Relaxed surfaces of LaMo6Se8 (R-3)

Miller indices refer to the conventional cell with roughly a = 9.6 Å, c = 12.1 Å. A slab's termination, or an adsorbate's site, needn't be the most stable one. Unless it was free, the lattice is the bulk crystal's, which may come from another functional.

A (10-11) slab with OH added as an adsorbate (HLa4Mo24OSe32), relaxed in r2SCAN with the first 31 atoms held:
62
Lattice="6.8376 0 0 0.2663 13.6727 0 0 0 29.3102" pbc="T T F"
Se 5.204 3.041 7.249
Se 5.265 9.616 7.378
Se 1.973 2.162 7.721
La 6.561 0.625 8.15
Mo 3.175 4.233 8.239
Se 1.838 8.542 8.176
Mo 3.143 10.645 8.214
Se 4.303 12.943 8.228
Se 4.594 6.268 8.397
Se 1.074 5.353 9.114
Se 1.057 11.812 9.061
Mo 3.946 1.928 9.323
Mo 4.074 8.63 9.469
Mo 5.429 4.155 9.609
Mo 5.411 10.905 9.567
Mo 1.838 3.134 10.237
Mo 1.905 9.764 10.404
Mo 3.246 5.372 10.541
Mo 3.235 12.096 10.489
Se 6.182 1.876 10.801
Se 6.272 8.73 10.831
Se 2.661 0.999 11.469
Mo 4.105 3.147 11.715
Se 2.897 7.806 11.745
Se 5.453 12.199 11.721
Mo 4.233 9.999 11.787
Se 5.415 5.284 11.853
Se 1.946 4.379 12.551
Se 2.013 11.196 12.584
La 0.327 7.091 13.268
La 0.072 0.006 13.543
Se 5.296 2.711 14.213
Se 5.489 9.601 14.23
Se 1.849 1.807 14.971
Mo 3.113 3.971 15.031
Mo 3.279 10.804 15.042
Se 2.019 8.634 15.071
Se 4.644 12.973 15.132
Se 4.525 6.133 15.21
Se 1.083 5.262 15.991
Se 1.25 12.077 16.025
Mo 4.036 1.784 16.278
Mo 4.245 8.675 16.296
Mo 5.614 10.979 16.449
Mo 5.417 4.044 16.47
Mo 1.862 3.005 17.183
Mo 2.071 9.874 17.245
Mo 3.273 5.258 17.389
Mo 3.454 12.133 17.393
Se 6.207 1.861 17.709
Se 6.429 8.789 17.717
Se 2.779 0.93 18.451
Se 3.129 7.806 18.497
Mo 4.137 3.047 18.556
Mo 4.369 10.057 18.594
Se 5.689 12.154 18.695
Se 5.419 5.171 18.792
Se 2.047 4.228 19.474
Se 2.26 11.118 19.463
La 0.693 6.932 19.861
O 0.405 7.513 21.85
H 0.326 7.843 22.746
